Relaxed structures: P-6m2 LiPd(10-11) on Im-3m W(110)

5 cells of LiPd(10-11) on 9 of W(110), with [1-543] along [1-15]; the film is strained by −0.7% and −2.9% in the plane and +2.0% along its normal. The learned potential PET-MAD placed the film on the substrate, for up to three pairs of terminations. DFT then relaxed up to 6 Å on each side of the interface, with the rest of the substrate held and the rest of the film rigid, and the same atoms of each slab alone.

The interface (30 Li, 30 Pd and 54 W atoms), relaxed in r2SCAN+rVV10:
114
Lattice="-2.7356 -7.7376 0 8.2069 0 0 0 0 38.4" pbc="T T F"
W -1.823 -6.445 7.313
W 0.913 -6.445 7.313
W 3.648 -6.445 7.313
W 0.001 -3.866 7.313
W 2.737 -3.866 7.313
W 5.472 -3.866 7.313
W 1.825 -1.287 7.313
W 4.56 -1.287 7.313
W 7.296 -1.287 7.313
W -2.734 -7.736 9.465
W 0.001 -7.736 9.465
W 2.737 -7.736 9.465
W -0.911 -5.157 9.465
W 1.825 -5.157 9.465
W 4.561 -5.157 9.465
W 0.913 -2.578 9.465
W 3.649 -2.578 9.465
W 6.384 -2.578 9.465
W -1.824 -6.448 11.693
W 0.912 -6.448 11.693
W 3.647 -6.448 11.693
W 0 -3.869 11.693
W 2.736 -3.869 11.693
W 5.471 -3.869 11.693
W 1.824 -1.29 11.693
W 4.559 -1.29 11.693
W 7.295 -1.29 11.693
W 0.001 -7.736 13.924
W -0.913 -5.161 13.925
W 1.823 -5.16 13.924
W 4.561 -5.157 13.925
W 0.914 -2.578 13.924
W 3.646 -2.582 13.925
W 6.385 -2.579 13.923
W 0 -0.002 13.926
W 5.472 -0.002 13.926
W 7.301 -1.288 16.15
W 0.911 -6.454 16.152
W 3.648 -6.451 16.169
W -1.819 -6.447 16.164
W 0.001 -3.87 16.162
W 2.743 -3.868 16.154
W 5.468 -3.874 16.154
W 1.822 -1.292 16.165
W 4.562 -1.288 16.161
W -0.918 -5.177 18.331
W 0.927 -2.568 18.323
W 5.479 0 18.322
W 5.456 -7.709 18.41
W 4.578 -5.16 18.363
W 1.804 -5.146 18.375
W 3.638 -2.594 18.368
W 6.392 -2.59 18.359
W 2.753 -0.039 18.385
Pd 0.917 -6.347 20.548
Pd 2.985 -4.57 20.642
Li -0.03 -3.886 20.642
Pd 5.326 -3.333 20.605
Pd 7.372 -1.505 20.557
Li 3.774 -6.853 20.694
Li 4.402 -0.97 20.665
Pd 1.411 -0.09 20.713
Li 6.008 -5.602 20.766
Li 2.192 -2.293 20.784
Li 5.222 -7.514 22.7
Li -0.678 -6.017 22.656
Li 1.415 -4.414 22.69
Li 3.687 -2.901 22.677
Li 5.836 -1.361 22.661
Pd 2.457 -6.667 22.833
Pd 4.652 -5.132 22.844
Pd 0.794 -2.005 22.815
Pd 6.864 -3.61 22.859
Pd 3.058 -0.527 22.865
Li 0.74 -6.397 24.733
Li 2.911 -4.844 24.719
Li 5.113 -3.307 24.734
Li 7.295 -1.75 24.724
Li 1.274 -0.207 24.712
Pd -1.751 -5.423 24.929
Pd 0.433 -3.862 24.945
Pd 2.618 -2.321 24.933
Pd 4.82 -0.779 24.939
Pd 4.259 -6.952 24.953
Li 2.404 -6.656 26.791
Li 4.593 -5.108 26.791
Li 6.781 -3.561 26.791
Li 0.763 -2.013 26.791
Li 2.951 -0.466 26.791
Pd -2.144 -7.178 27.051
Pd 0.044 -5.63 27.051
Pd 2.233 -4.083 27.051
Pd 4.421 -2.535 27.051
Pd 6.61 -0.988 27.051
Li 4.222 -6.914 28.902
Li -1.796 -5.366 28.902
Li 0.392 -3.818 28.902
Li 2.581 -2.271 28.902
Li 4.769 -0.723 28.902
Pd -0.348 -7.396 29.132
Pd 1.841 -5.849 29.132
Pd 4.029 -4.301 29.132
Pd 6.217 -2.754 29.132
Pd 0.199 -1.206 29.132
Pd 1.479 -7.66 31.13
Pd 3.668 -6.113 31.13
Pd 5.856 -4.565 31.13
Pd -0.162 -3.018 31.13
Pd 2.026 -1.47 31.13
Li -2.159 -7.16 31.16
Li 0.03 -5.613 31.16
Li 2.218 -4.065 31.16
Li 4.407 -2.518 31.16
Li 6.595 -0.97 31.16

The strained slab of P-6m2 LiPd(10-11) alone (30 Li and 30 Pd atoms), relaxed in r2SCAN+rVV10:
60
Lattice="-2.7356 -7.7376 0 8.2069 0 0 0 0 24" pbc="T T F"
Li 3.014 -7.644 6.515
Li 5.203 -6.096 6.515
Li -0.816 -4.548 6.515
Li 1.373 -3.001 6.515
Li 3.561 -1.454 6.515
Pd 0.654 -6.622 7.092
Pd 2.842 -5.075 7.092
Pd 5.031 -3.527 7.092
Pd 7.219 -1.98 7.092
Pd 1.201 -0.432 7.092
Li -1.213 -6.304 8.788
Li 0.975 -4.757 8.788
Li 3.164 -3.209 8.788
Li 5.352 -1.662 8.788
Li 7.541 -0.114 8.788
Pd 2.466 -6.864 9.103
Pd 4.655 -5.316 9.103
Pd 6.843 -3.769 9.103
Pd 0.825 -2.221 9.103
Pd 3.013 -0.674 9.103
Li 0.597 -6.543 10.894
Li 2.785 -4.996 10.894
Li 4.974 -3.448 10.894
Li 7.162 -1.901 10.894
Li 1.144 -0.353 10.894
Pd 4.253 -7.069 11.206
Pd -1.766 -5.521 11.206
Pd 0.423 -3.974 11.206
Pd 2.612 -2.426 11.206
Pd 4.8 -0.878 11.206
Li 2.395 -6.768 13.02
Li 4.583 -5.22 13.02
Li 6.772 -3.673 13.02
Li 0.753 -2.125 13.02
Li 2.942 -0.578 13.02
Pd -2.154 -7.29 13.28
Pd 0.035 -5.742 13.28
Pd 2.223 -4.195 13.28
Pd 4.412 -2.647 13.28
Pd 6.6 -1.1 13.28
Li 4.213 -7.026 15.132
Li -1.806 -5.478 15.132
Li 0.383 -3.93 15.132
Li 2.571 -2.383 15.132
Li 4.76 -0.835 15.132
Pd -0.358 -7.508 15.361
Pd 1.831 -5.961 15.361
Pd 4.019 -4.413 15.361
Pd 6.208 -2.866 15.361
Pd 0.19 -1.318 15.361
Li -2.168 -7.272 17.389
Pd 3.658 -6.225 17.359
Li 0.02 -5.725 17.389
Pd 5.847 -4.677 17.359
Li 2.209 -4.177 17.389
Pd -0.172 -3.13 17.359
Li 4.397 -2.63 17.389
Pd 2.017 -1.582 17.359
Li 6.586 -1.082 17.389
Pd 4.205 -0.035 17.359
